Relaxed point defects in ThCu2P2 (P-3m1)

Each is one defect in a periodic cell, named by the atoms that it adds and removes. Nearby atoms may have rearranged, and its site needn't be the most stable one. Unless it was free, the lattice is the bulk crystal's, which may come from another functional.

P in place of one Th atom (Cu20P21Th9, charge -5), loosely relaxed in r2SCAN:
50
Lattice="6.0119 -3.471 6.4895 8.0158 0 -6.4895 4.0079 6.9419 6.4895" pbc="T T T"
Cu 9.985 -1.198 -2.37
Cu 8.078 2.234 -2.139
P 11.977 -2.351 -1.811
P 5.998 1.13 -1.668
P 10.085 1.111 -1.688
Th 12.166 -0.204 -0.014
Th 3.85 -0.004 -0.021
Th 8.033 -0.044 -0.012
Th 5.999 3.441 0.008
Th 10.078 3.504 -0.004
P 5.997 -1.185 1.652
P 10.011 -1.191 1.692
P 4.021 2.29 1.73
P 8.03 2.271 1.726
P 12.015 2.303 1.71
P 10.008 5.765 1.729
P 13.797 -0.991 2.13
Cu 8.008 -2.374 2.247
Cu 2.034 1.05 2.322
Cu 6.003 1.106 2.324
Cu 10.048 1.11 2.319
Cu 14.052 1.326 2.298
Cu 8.02 4.604 2.316
Cu 12.01 4.637 2.338
Cu 11.842 -2.407 2.455
Cu 6.002 -1.191 4.028
Cu 10.088 -1.149 4.098
Cu 3.997 2.312 4.149
Cu 8.015 2.292 4.129
Cu 12.054 2.291 4.11
Cu 16.033 2.287 4.1
Cu 5.998 5.786 4.108
Cu 9.99 5.791 4.111
P 8.103 -2.299 4.564
P 6.012 1.144 4.706
P 10.031 1.143 4.726
P 14.039 1.133 4.748
P 4.004 4.626 4.73
P 8.001 4.614 4.724
P 11.994 4.602 4.736
Th 7.953 -0.105 6.459
Th 5.969 3.503 6.457
Th 10.014 3.454 6.455
Th 14.097 3.455 6.451
P 6.393 -2.257 6.954
P 8.048 2.297 8.162
P 12.022 2.27 8.178
P 6.042 5.668 8.235
Cu 10.005 1.132 8.837
Cu 8.049 4.58 8.807

P in place of one Th atom (Cu20P21Th9, charge -2, atomic moments summing to 0.7 μB), loosely relaxed in r2SCAN:
50
Lattice="6.0119 -3.471 6.4895 8.0158 0 -6.4895 4.0079 6.9419 6.4895" pbc="T T T"
Cu 9.964 -1.13 -2.4
Cu 8.019 2.27 -2.253
P 12.091 -2.401 -1.76
P 5.988 1.126 -1.713
P 10.059 1.136 -1.681
Th 12.108 -0.076 0.02
Th 3.942 -0.043 0.023
Th 8.03 -0.019 0.005
Th 5.997 3.43 0.023
Th 10.074 3.515 0.02
P 6.019 -1.184 1.691
P 10.035 -1.187 1.746
P 3.989 2.286 1.746
P 10.044 5.779 1.741
P 8.023 2.289 1.753
P 12.028 2.291 1.754
P 14.033 -1.139 1.903
Cu 8.018 -2.343 2.35
Cu 5.991 1.139 2.34
Cu 8.032 4.623 2.344
Cu 12.062 -2.343 2.358
Cu 1.991 1.139 2.376
Cu 10.04 1.125 2.36
Cu 14.04 1.226 2.382
Cu 12.015 4.65 2.365
Cu 6.019 -1.074 4.012
Cu 10.059 -1.14 4.115
Cu 16.04 2.244 4.114
Cu 12.039 2.284 4.147
Cu 6.023 5.687 4.101
Cu 10.049 5.757 4.129
Cu 3.993 2.333 4.154
Cu 8.012 2.305 4.153
P 7.991 -2.411 4.693
P 5.998 1.195 4.74
P 9.997 1.133 4.768
P 14.029 1.119 4.762
P 4.013 4.622 4.76
P 8.035 4.613 4.755
P 12.054 4.582 4.773
P 6.06 -2.524 5.929
Th 7.937 -0.079 6.521
Th 10.018 3.438 6.485
Th 14.089 3.414 6.526
Th 5.969 3.525 6.504
P 8.023 2.298 8.196
P 12.018 2.276 8.215
P 5.996 5.78 8.242
Cu 9.994 1.131 8.864
Cu 8.016 4.647 8.88

P in place of one Th atom (Cu20P21Th9, charge -4, atomic moments summing to 0.7 μB), loosely relaxed in r2SCAN:
50
Lattice="6.0119 -3.471 6.4895 8.0158 0 -6.4895 4.0079 6.9419 6.4895" pbc="T T T"
Cu 9.996 -1.191 -2.383
Cu 8.067 2.218 -2.141
P 11.995 -2.351 -1.799
P 6.009 1.119 -1.677
P 10.088 1.113 -1.697
Th 12.138 -0.157 -0.024
Th 3.901 -0.029 -0.024
Th 8.043 -0.043 -0.003
Th 6.003 3.437 0.01
Th 10.071 3.502 -0.003
P 6.012 -1.195 1.662
P 10.036 -1.195 1.711
P 3.981 2.276 1.73
P 8.022 2.267 1.732
P 12.016 2.305 1.716
P 10.007 5.752 1.737
P 13.916 -1.01 2.105
Cu 8.023 -2.379 2.288
Cu 1.947 1.088 2.261
Cu 5.982 1.108 2.318
Cu 10.045 1.117 2.328
Cu 14.045 1.315 2.296
Cu 8.016 4.596 2.321
Cu 12.012 4.64 2.342
Cu 11.914 -2.399 2.428
Cu 6.013 -1.185 4.017
Cu 10.091 -1.159 4.104
Cu 4.003 2.326 4.147
Cu 8.021 2.292 4.135
Cu 12.049 2.284 4.117
Cu 16.037 2.295 4.11
Cu 6.008 5.787 4.107
Cu 10.009 5.775 4.117
P 8.103 -2.31 4.614
P 10.028 1.136 4.736
P 14.034 1.124 4.742
P 6.011 1.151 4.705
P 4.004 4.64 4.738
P 8.009 4.608 4.727
P 12.012 4.593 4.746
Th 7.949 -0.094 6.459
Th 10.014 3.442 6.465
Th 14.099 3.438 6.467
Th 5.976 3.514 6.455
P 6.244 -2.261 6.829
P 8.035 2.305 8.168
P 12.02 2.262 8.187
P 6.023 5.712 8.233
Cu 9.991 1.125 8.849
Cu 8.029 4.606 8.825

P in place of one Cu atom (Cu19P21Th10, charge +2), loosely relaxed in r2SCAN:
50
Lattice="6.0119 -3.471 6.4895 8.0158 0 -6.4895 4.0079 6.9419 6.4895" pbc="T T T"
Cu 10.019 -1.174 -2.363
P 8.015 2.301 -2.341
P 5.997 1.14 -1.78
P 10.016 1.15 -1.788
P 12.019 -2.311 -1.744
Th 3.99 -0.017 0.013
Th 12.072 -0.018 0.019
Th 10.055 3.508 0.037
Th 7.994 -0.04 0.068
P 10.026 -1.167 1.746
P 4.022 2.314 1.732
P 8.021 2.308 1.73
P 12.017 2.324 1.733
P 10.034 5.765 1.747
P 6.006 -1.172 1.758
P 14.046 -1.15 1.766
Cu 11.978 -2.369 2.332
Cu 2.085 1.117 2.316
Cu 6.014 1.155 2.342
Cu 10.019 1.158 2.343
Cu 14.033 1.231 2.31
Cu 8.019 4.609 2.338
Cu 8.012 -2.334 2.365
Cu 12.035 4.636 2.366
Cu 6.017 -1.151 4.139
Cu 10.01 -1.152 4.125
Cu 4.005 2.337 4.109
Cu 8.015 2.315 4.13
Cu 12.002 2.313 4.107
Cu 16.05 2.343 4.112
Cu 6.024 5.8 4.128
Cu 10.042 5.769 4.118
P 8.024 -2.307 4.738
P 10.015 1.148 4.734
P 6.005 1.168 4.723
P 14.03 1.219 4.687
P 4.004 4.643 4.74
P 8.026 4.641 4.723
P 12.04 4.629 4.741
Th 6.026 -3.452 6.486
Th 8.016 -0.009 6.483
Th 11.981 0.017 6.532
Th 6.027 3.482 6.462
Th 10.01 3.461 6.488
Th 14.03 3.473 6.52
P 8.025 2.313 8.226
P 12.029 2.306 8.24
P 6.024 5.767 8.233
Cu 8.019 4.623 8.844
Cu 10.013 1.154 8.855

P in place of one Cu atom (Cu19P21Th10, charge +1, atomic moments summing to 0.6 μB), loosely relaxed in r2SCAN:
50
Lattice="6.0119 -3.471 6.4895 8.0158 0 -6.4895 4.0079 6.9419 6.4895" pbc="T T T"
Cu 10.041 -1.182 -2.37
P 8.014 2.26 -2.117
P 5.906 1.115 -1.802
P 10.112 1.117 -1.802
P 12.036 -2.306 -1.741
Th 14.038 -3.436 0.023
Th 4.003 -0.003 0
Th 8.015 0.005 0.026
Th 12.075 -0.029 0.035
Th 6.019 3.467 -0.002
Th 10.002 3.472 -0.007
P 6.019 -1.165 1.746
P 10.005 -1.161 1.728
P 4.041 2.312 1.718
P 12.014 2.332 1.721
P 10.015 5.755 1.722
P 14.038 -1.159 1.835
P 8.024 2.307 1.776
Cu 11.959 -2.373 2.308
Cu 2.086 1.121 2.297
Cu 6.016 1.15 2.35
Cu 14.039 1.219 2.3
Cu 8.017 4.612 2.341
Cu 12.019 4.637 2.349
Cu 8.012 -2.335 2.359
Cu 10.027 1.158 2.352
Cu 6.019 -1.144 4.138
Cu 9.957 -1.14 4.105
Cu 4.052 2.338 4.092
Cu 11.987 2.342 4.096
Cu 16.071 2.366 4.105
Cu 6.017 5.795 4.127
Cu 10.008 5.765 4.1
Cu 8.024 2.306 4.152
P 8.005 -2.311 4.739
P 10.021 1.143 4.746
P 6.021 1.167 4.737
P 14.032 1.294 4.67
P 4.001 4.642 4.747
P 8.016 4.629 4.734
P 12.027 4.659 4.727
Th 8.005 -0.009 6.511
Th 10.027 3.449 6.481
Th 6.018 3.47 6.47
Th 14.014 3.488 6.495
P 8.031 2.316 8.22
P 12.03 2.294 8.231
P 6.029 5.762 8.226
Cu 8.026 4.626 8.843
Cu 10.023 1.149 8.855

P in place of one Cu atom (Cu19P21Th10, charge +3, atomic moments summing to 0.6 μB), loosely relaxed in r2SCAN:
50
Lattice="6.0119 -3.471 6.4895 8.0158 0 -6.4895 4.0079 6.9419 6.4895" pbc="T T T"
Cu 10.01 -1.17 -2.378
P 8.015 2.294 -2.338
P 6.068 1.184 -1.809
P 9.97 1.164 -1.818
P 12.008 -2.308 -1.745
Th 4.01 -0.028 0.012
Th 12.042 -0.002 0.033
Th 10.05 3.493 0.046
Th 8.008 -0.052 0.077
P 4.021 2.311 1.736
P 8.02 2.307 1.742
P 12.026 2.325 1.725
P 6.014 -1.172 1.769
P 10.02 -1.164 1.753
P 14.038 -1.162 1.844
P 10.037 5.761 1.75
Cu 11.949 -2.384 2.31
Cu 2.11 1.092 2.297
Cu 6.02 1.151 2.348
Cu 14.038 1.273 2.276
Cu 8.015 4.613 2.342
Cu 8.018 -2.336 2.371
Cu 10.021 1.169 2.354
Cu 12.045 4.634 2.373
Cu 10.024 -1.139 4.128
Cu 3.979 2.336 4.108
Cu 7.999 2.32 4.132
Cu 12.001 2.302 4.094
Cu 16.023 2.316 4.109
Cu 6.026 5.805 4.13
Cu 10.066 5.77 4.119
Cu 6.012 -1.157 4.158
P 8.039 -2.303 4.744
P 14.014 1.14 4.655
P 5.979 1.162 4.724
P 10.009 1.16 4.736
P 12.048 4.616 4.737
P 3.998 4.652 4.741
P 8.036 4.654 4.718
Th 6.025 3.481 6.449
Th 8.023 0.02 6.486
Th 11.994 0.03 6.547
Th 10.017 3.475 6.487
Th 14.02 3.467 6.516
Th 4.02 6.939 6.483
P 8.03 2.33 8.224
P 12.025 2.312 8.249
P 6.031 5.764 8.22
Cu 8.027 4.632 8.847
Cu 10.008 1.156 8.859

Th in place of one P atom (Cu20P19Th11, charge +1), loosely relaxed in r2SCAN:
50
Lattice="6.0119 -3.471 6.4895 8.0158 0 -6.4895 4.0079 6.9419 6.4895" pbc="T T T"
Th 8.485 1.136 -4.024
Cu 9.953 -1.214 -2.341
P 6.059 1.288 -1.948
P 11.958 -2.267 -1.832
Cu 8.023 2.575 -1.848
P 10.142 1.172 -1.677
Th 3.962 0.087 -0.169
Th 7.972 0.06 -0.039
Th 10.06 3.539 0.046
Th 12.098 -0.055 0.099
P 5.944 -1.108 1.642
P 9.881 -1.103 1.688
P 3.833 2.305 1.68
P 12.054 2.301 1.748
P 7.961 2.352 1.717
P 10.014 5.808 1.702
Cu 11.61 -2.402 2.302
Cu 7.913 -2.296 2.257
Cu 14.083 1.067 2.328
Cu 5.925 1.183 2.279
Cu 9.972 1.194 2.337
Cu 7.973 4.657 2.293
Cu 12.037 4.661 2.313
Cu 3.53 0.276 2.945
Cu 5.911 -1.058 4.032
Cu 16.002 2.353 4.031
Cu 9.963 -1.077 4.074
Cu 4.033 2.426 4.114
Cu 7.997 2.38 4.073
Cu 11.993 2.357 4.095
Cu 5.986 5.848 4.063
Cu 10.001 5.843 4.07
P 7.95 -2.247 4.603
P 3.988 4.673 4.642
P 5.975 1.225 4.679
P 9.978 1.209 4.709
P 14.019 1.293 4.7
P 7.984 4.693 4.666
P 11.973 4.675 4.691
Th 7.94 0.041 6.372
Th 5.995 3.503 6.439
Th 9.973 3.506 6.418
Th 13.979 3.517 6.449
Th 11.947 0.09 6.509
P 6.008 5.816 8.137
P 7.991 2.341 8.151
P 11.965 2.353 8.189
Cu 9.937 1.163 8.785
Cu 8.04 4.633 8.79
Th 9.937 3.484 12.763

Th in place of one P atom (Cu20P19Th11, charge +3), loosely relaxed in r2SCAN:
50
Lattice="6.0119 -3.471 6.4895 8.0158 0 -6.4895 4.0079 6.9419 6.4895" pbc="T T T"
Cu 9.936 -1.265 -2.341
Cu 7.857 2.163 -1.863
P 11.976 -2.325 -1.77
P 5.933 1.092 -1.792
P 9.982 1.115 -1.727
Th 3.938 -0.037 -0.109
Th 7.955 -0.088 0.048
Th 12.056 -0.052 0.008
Th 9.988 3.473 0.032
P 5.941 -1.221 1.701
P 10.039 -1.189 1.717
P 3.937 2.315 1.659
P 7.958 2.273 1.713
P 11.96 2.331 1.676
P 10.004 5.794 1.721
Cu 7.984 -2.372 2.306
Cu 12.099 -2.309 2.345
Cu 5.945 1.097 2.279
Cu 9.996 1.129 2.257
Cu 7.994 4.586 2.286
Cu 12.006 4.646 2.346
Th 15.274 -0.533 2.53
Cu 13.958 2.134 2.65
Cu 3.011 0.495 2.775
Cu 7.96 2.336 4.039
Cu 5.949 5.781 4.049
Cu 5.946 -1.163 4.068
Cu 10.001 -1.21 4.052
Cu 11.925 2.333 4.1
Cu 16.047 2.337 4.122
Cu 3.993 2.358 4.133
Cu 9.976 5.75 4.086
P 7.951 -2.335 4.649
P 5.944 1.162 4.635
P 10.012 1.162 4.593
P 13.986 1.083 4.682
P 3.94 4.636 4.722
P 7.964 4.614 4.66
P 11.977 4.603 4.715
Th 8.064 0.067 6.175
Th 5.98 -3.449 6.441
Th 5.984 3.441 6.377
Th 9.977 3.463 6.416
Th 11.937 -0.025 6.479
Th 14.003 3.456 6.489
P 8.014 2.251 8.174
P 11.994 2.284 8.175
P 5.974 5.744 8.173
Cu 10.043 1.174 8.836
Cu 7.961 4.636 8.837

Th in place of one P atom (Cu20P19Th11, charge +5), loosely relaxed in r2SCAN:
50
Lattice="6.0119 -3.471 6.4895 8.0158 0 -6.4895 4.0079 6.9419 6.4895" pbc="T T T"
Cu 10.013 -1.194 -2.477
P 10.007 1.169 -1.953
P 12.07 -2.331 -1.859
P 6.047 1.14 -1.762
Cu 8.105 2.241 -1.733
Th 11.98 0.037 -0.359
Th 4.015 -0.04 -0.069
Th 8.04 -0.106 0.008
Th 10.132 3.49 -0.012
Th 5.986 3.486 0.09
P 6.054 -1.182 1.695
P 10.103 -1.159 1.668
P 12.061 2.235 1.672
P 4.011 2.305 1.692
P 8.076 2.292 1.674
P 10.095 5.76 1.675
Cu 8.049 -2.37 2.331
Cu 2.305 0.925 2.331
Cu 6.049 1.116 2.269
Cu 10.016 1.164 2.312
Cu 8.073 4.617 2.299
Cu 12.083 4.652 2.326
Th 12.758 -0.484 2.585
Cu 14.124 2.225 2.683
Cu 10.997 -3.008 2.783
Cu 6.064 -1.162 4.037
Cu 4.066 2.36 4.039
Cu 9.964 -1.117 4.113
Cu 8.074 2.289 4.057
Cu 11.976 2.313 4.095
Cu 16.192 2.323 4.065
Cu 10.125 5.641 4.113
Cu 6.077 5.796 4.07
P 6.073 1.151 4.616
P 8.045 -2.307 4.685
P 10.044 1.133 4.699
P 14.034 1.111 4.716
P 4.069 4.647 4.688
P 8.075 4.603 4.661
P 12.086 4.578 4.677
Th 6.089 3.451 6.341
Th 6.068 -3.454 6.386
Th 8.022 -0.021 6.418
Th 14.097 3.432 6.39
Th 10.078 3.452 6.446
P 6.036 5.716 8.141
P 8.104 2.315 8.153
P 12.085 2.317 8.201
Cu 10.048 1.141 8.824
Cu 8.06 4.623 8.755

Th in place of one P atom (Cu20P19Th11, charge +7), loosely relaxed in r2SCAN:
50
Lattice="6.0119 -3.471 6.4895 8.0158 0 -6.4895 4.0079 6.9419 6.4895" pbc="T T T"
Cu 10.013 -1.236 -2.509
P 9.998 1.176 -1.955
P 12.087 -2.355 -1.85
P 6.057 1.138 -1.775
Cu 8.104 2.254 -1.736
Th 11.926 0.057 -0.421
Th 4.032 -0.051 -0.082
Th 8.028 -0.109 0.022
Th 10.122 3.479 0.006
Th 5.996 3.493 0.1
P 6.04 -1.184 1.715
P 10.11 -1.148 1.669
P 12.05 2.23 1.682
P 4.005 2.307 1.693
P 8.071 2.299 1.689
P 10.108 5.764 1.673
Cu 8.032 -2.368 2.347
Cu 6.043 1.115 2.27
Cu 10 1.169 2.327
Cu 8.083 4.629 2.301
Cu 12.09 4.673 2.348
Cu 2.377 0.881 2.356
Th 12.725 -0.448 2.62
Cu 14.095 2.323 2.724
Cu 10.984 -3.018 2.775
Cu 8.09 2.293 4.044
Cu 4.078 2.361 4.022
Cu 6.08 -1.17 4.056
Cu 9.961 -1.116 4.094
Cu 11.967 2.324 4.084
Cu 16.192 2.297 4.056
Cu 10.131 5.643 4.097
Cu 6.096 5.794 4.062
P 6.084 1.14 4.616
P 8.054 -2.315 4.688
P 10.046 1.122 4.693
P 14.03 1.105 4.689
P 4.081 4.643 4.673
P 8.085 4.601 4.658
P 12.078 4.579 4.678
Th 6.099 3.442 6.331
Th 8.07 -0.007 6.393
Th 14.092 3.435 6.396
Th 10.069 3.477 6.456
P 6.037 5.71 8.135
P 8.076 2.293 8.168
P 12.085 2.329 8.212
Cu 10.029 1.147 8.826
Cu 8.032 4.61 8.766
Th 10.093 3.443 12.862

Th in place of one P atom (Cu20P19Th11, charge -1), loosely relaxed in r2SCAN:
50
Lattice="6.0119 -3.471 6.4895 8.0158 0 -6.4895 4.0079 6.9419 6.4895" pbc="T T T"
Cu 10.032 -1.199 -2.403
P 12.035 -2.312 -1.798
P 10.06 1.15 -1.829
P 6.006 1.185 -1.843
Cu 8.024 2.319 -1.184
Th 4.017 0.024 -0.078
Th 8.027 -0.141 0.019
Th 12.084 -0.047 -0.028
Th 10.164 3.546 -0.004
P 8.046 2.295 1.587
P 5.997 -1.17 1.707
P 9.946 -1.171 1.711
P 4.089 2.299 1.713
P 12.026 2.371 1.712
P 9.972 5.729 1.721
Cu 11.652 -2.525 2.319
Cu 7.964 -2.366 2.335
Cu 2.42 0.91 2.327
Cu 6.095 1.158 2.268
Cu 10.028 1.161 2.275
Cu 14.055 1.534 2.265
Cu 7.977 4.545 2.268
Cu 12.038 4.696 2.318
Th 14.062 -1.198 2.696
Cu 5.991 -1.153 4.086
Cu 9.958 -1.133 4.098
Cu 4.055 2.345 4.103
Cu 8.003 2.325 4.061
Cu 12.005 2.322 4.088
Cu 16.085 2.359 4.092
Cu 6.014 5.818 4.096
Cu 10.005 5.756 4.106
P 6.012 1.174 4.645
P 14.047 1.153 4.608
P 7.994 -2.299 4.684
P 9.97 1.175 4.663
P 8.01 4.633 4.659
P 12.024 4.602 4.68
P 4.046 4.691 4.707
Th 7.931 -0.03 6.448
Th 14.047 3.434 6.417
Th 6.035 3.497 6.415
Th 10 3.451 6.428
Th 6.022 -3.358 6.511
Th 11.883 0.078 6.481
P 8.086 2.345 8.17
P 12.021 2.314 8.196
P 6.071 5.706 8.174
Cu 10.028 1.142 8.834
Cu 8.066 4.601 8.799

Th in place of one P atom (Cu20P19Th11, charge +4, atomic moments summing to 0.6 μB), loosely relaxed in r2SCAN:
50
Lattice="6.0119 -3.471 6.4895 8.0158 0 -6.4895 4.0079 6.9419 6.4895" pbc="T T T"
Cu 9.951 -1.273 -2.346
P 11.987 -2.325 -1.769
P 5.959 1.109 -1.79
Cu 7.894 2.194 -1.779
P 10.002 1.106 -1.712
Th 3.943 -0.044 -0.119
Th 7.952 -0.105 0.04
Th 12.052 -0.044 -0.011
Th 10.009 3.491 0.053
P 5.943 -1.213 1.702
P 10.019 -1.169 1.705
P 3.935 2.314 1.668
P 7.957 2.279 1.688
P 11.967 2.321 1.67
P 10.014 5.778 1.713
Cu 7.981 -2.365 2.298
Cu 5.95 1.093 2.282
Cu 9.994 1.136 2.256
Cu 7.982 4.594 2.285
Cu 12.024 4.641 2.338
Cu 11.814 -2.449 2.415
Th 15.305 -0.515 2.583
Cu 13.961 2.133 2.652
Cu 3.022 0.488 2.779
Cu 7.97 2.342 4.021
Cu 5.96 5.775 4.046
Cu 5.953 -1.164 4.061
Cu 10.005 -1.195 4.051
Cu 11.931 2.329 4.095
Cu 16.052 2.342 4.116
Cu 4.003 2.358 4.134
Cu 9.984 5.747 4.085
P 7.96 -2.342 4.64
P 5.944 1.164 4.633
P 10.013 1.168 4.591
P 13.991 1.101 4.698
P 3.944 4.641 4.713
P 7.971 4.617 4.651
P 11.982 4.6 4.7
Th 8.064 0.054 6.146
Th 5.989 3.459 6.371
Th 9.986 3.472 6.406
Th 11.932 0 6.488
Th 13.991 3.457 6.472
P 8.012 2.25 8.165
P 11.989 2.298 8.179
P 5.984 5.746 8.173
Cu 10.03 1.179 8.824
Cu 7.969 4.634 8.832
Th 10.008 3.477 12.916

Th in place of one P atom (Cu20P19Th11, charge +2, atomic moments summing to 0.6 μB), loosely relaxed in r2SCAN:
50
Lattice="6.0119 -3.471 6.4895 8.0158 0 -6.4895 4.0079 6.9419 6.4895" pbc="T T T"
Cu 9.934 -1.267 -2.323
Cu 7.847 2.167 -1.881
P 11.971 -2.322 -1.763
P 5.924 1.091 -1.79
P 9.989 1.12 -1.705
Th 3.929 -0.025 -0.107
Th 7.949 -0.079 0.042
Th 12.083 -0.045 0.036
Th 9.988 3.497 0.029
P 5.94 -1.218 1.687
P 10.036 -1.186 1.698
P 3.955 2.309 1.679
P 7.962 2.277 1.701
P 11.946 2.36 1.679
P 9.997 5.804 1.716
Cu 7.987 -2.367 2.283
Cu 12.131 -2.286 2.333
Cu 5.956 1.095 2.285
Cu 9.994 1.134 2.259
Cu 7.988 4.588 2.28
Cu 12 4.667 2.346
Th 15.258 -0.636 2.44
Cu 13.945 2.054 2.617
Cu 3.102 0.453 2.836
Cu 10.002 -1.201 4.037
Cu 7.955 2.341 4.036
Cu 5.929 -1.161 4.059
Cu 11.932 2.328 4.108
Cu 16.037 2.33 4.12
Cu 5.955 5.774 4.055
Cu 9.975 5.751 4.086
Cu 3.998 2.384 4.152
P 7.951 -2.339 4.609
P 5.937 1.171 4.636
P 9.998 1.164 4.604
P 13.978 1.073 4.673
P 7.963 4.62 4.663
P 11.97 4.601 4.72
P 3.948 4.659 4.742
Th 8.041 0.032 6.187
Th 9.967 3.449 6.416
Th 5.988 3.46 6.395
Th 5.994 -3.41 6.454
Th 11.921 -0.028 6.477
Th 14.001 3.456 6.487
P 8.014 2.251 8.186
P 11.984 2.281 8.169
P 5.979 5.765 8.19
Cu 10.028 1.166 8.847
Cu 7.968 4.638 8.838

Th in place of one P atom (Cu20P19Th11, charge +6, atomic moments summing to 0.5 μB), loosely relaxed in r2SCAN:
50
Lattice="6.0119 -3.471 6.4895 8.0158 0 -6.4895 4.0079 6.9419 6.4895" pbc="T T T"
Cu 9.985 -1.212 -2.495
P 12.08 -2.35 -1.851
P 9.982 1.186 -1.948
P 6.04 1.141 -1.762
Cu 8.091 2.256 -1.714
Th 11.942 0.062 -0.464
Th 4.019 -0.054 -0.066
Th 8.026 -0.109 0.014
Th 10.127 3.487 -0.005
Th 5.982 3.497 0.107
P 6.043 -1.183 1.711
P 10.118 -1.146 1.657
P 12.061 2.218 1.66
P 4.012 2.307 1.686
P 8.073 2.296 1.676
P 10.102 5.763 1.673
Cu 8.034 -2.361 2.346
Cu 6.049 1.117 2.27
Cu 10.011 1.169 2.307
Cu 8.076 4.628 2.304
Cu 12.088 4.659 2.336
Cu 2.399 0.879 2.369
Th 12.715 -0.459 2.649
Cu 14.119 2.236 2.694
Cu 10.991 -3.011 2.771
Cu 8.083 2.297 4.041
Cu 4.077 2.378 4.021
Cu 6.081 -1.177 4.056
Cu 9.953 -1.121 4.099
Cu 11.968 2.327 4.084
Cu 16.193 2.312 4.061
Cu 10.122 5.638 4.107
Cu 6.088 5.795 4.067
P 6.091 1.149 4.619
P 8.053 -2.312 4.694
P 10.05 1.126 4.691
P 14.027 1.121 4.721
P 4.075 4.647 4.682
P 8.078 4.602 4.661
P 12.076 4.578 4.679
Th 6.09 3.445 6.338
Th 8.06 -0.004 6.396
Th 14.086 3.449 6.393
Th 10.078 3.459 6.453
P 6.038 5.704 8.138
P 8.097 2.296 8.158
P 12.089 2.333 8.208
Cu 10.052 1.147 8.821
Cu 8.044 4.605 8.762
Th 10.096 3.447 12.867

Th in place of one Cu atom (Cu19P20Th11, charge +3), loosely relaxed in r2SCAN:
50
Lattice="6.0119 -3.471 6.4895 8.0158 0 -6.4895 4.0079 6.9419 6.4895" pbc="T T T"
Cu 10.04 -1.144 -2.383
P 12.1 -2.346 -1.791
P 10.012 1.16 -1.791
P 5.932 1.04 -1.577
Th 12.083 -0.019 -0.266
Th 8.07 -0.008 -0.005
Th 10.053 3.414 -0.035
Th 3.963 -0.092 0.08
Th 6.017 3.492 0.205
P 14.246 -1.302 1.338
P 6.085 -1.169 1.739
P 12.063 2.238 1.728
P 10.05 5.705 1.733
P 10.126 -1.1 1.775
P 4.026 2.267 1.763
P 8.07 2.299 1.753
Cu 6.056 1.117 2.322
Cu 10.025 1.19 2.343
Cu 8.06 -2.324 2.398
Cu 2.042 1.081 2.357
Cu 8.053 4.635 2.384
Cu 12.044 4.59 2.384
Cu 14.122 2.282 2.783
Cu 10.987 -2.992 2.863
Th 12.692 -0.405 3.239
Cu 6.104 -1.194 4.073
Cu 4.038 2.272 4.112
Cu 8.114 2.286 4.111
Cu 16.22 2.305 4.122
Cu 6.078 5.73 4.135
Cu 9.928 -1.167 4.236
Cu 12.033 2.435 4.204
Cu 10.078 5.638 4.17
P 6.118 1.125 4.682
P 10.162 1.145 4.729
P 4.068 4.529 4.7
P 8.039 -2.368 4.755
P 8.077 4.575 4.753
P 12.079 4.657 4.762
P 14.104 1.296 4.89
Th 8.13 0.006 6.431
Th 6.081 3.425 6.414
Th 4.07 6.801 6.42
Th 10.099 3.487 6.518
Th 14.116 3.538 6.512
P 8.106 2.326 8.203
P 12.085 2.338 8.268
P 6.008 5.69 8.257
Cu 10.044 1.148 8.849
Cu 8.052 4.604 8.826

Th in place of one Cu atom (Cu19P20Th11, charge +1), loosely relaxed in r2SCAN:
50
Lattice="6.0119 -3.471 6.4895 8.0158 0 -6.4895 4.0079 6.9419 6.4895" pbc="T T T"
Cu 10.016 -1.162 -2.357
P 9.907 1.211 -1.869
P 12.061 -2.291 -1.762
P 5.852 0.991 -1.534
Th 12.017 0.027 -0.143
Th 10.025 3.444 0.049
Th 3.942 -0.096 0.093
Th 8.034 -0.006 0.077
Th 6.046 3.484 0.118
P 14.187 -1.259 1.129
P 4.015 2.278 1.741
P 12.059 2.29 1.746
P 6.035 -1.174 1.768
P 10.073 -1.1 1.795
P 8.042 2.31 1.804
P 10.036 5.733 1.758
Cu 2.014 1.103 2.263
Cu 6.018 1.145 2.333
Cu 10.069 1.167 2.336
Cu 8.044 -2.309 2.384
Cu 8.025 4.636 2.38
Cu 12.038 4.598 2.382
Cu 11.288 -2.795 2.743
Cu 14.103 1.972 2.658
Th 13.525 -0.879 3.583
Cu 6.066 -1.167 4.105
Cu 3.988 2.282 4.105
Cu 8.083 2.279 4.142
Cu 16.159 2.367 4.111
Cu 6.061 5.731 4.131
Cu 10.02 -1.144 4.193
Cu 12.073 2.363 4.183
Cu 10.041 5.657 4.19
P 8.05 -2.345 4.731
P 6.042 1.144 4.698
P 10.163 1.166 4.715
P 4.023 4.533 4.677
P 8.036 4.571 4.752
P 12.059 4.652 4.768
P 14.144 1.399 4.911
Th 8.153 0.039 6.369
Th 6.036 3.44 6.433
Th 4.039 6.791 6.362
Th 10.075 3.478 6.505
Th 14.068 3.577 6.547
P 8.097 2.328 8.194
P 12.059 2.318 8.266
P 5.969 5.714 8.26
Cu 10.052 1.13 8.818
Cu 8.017 4.613 8.836
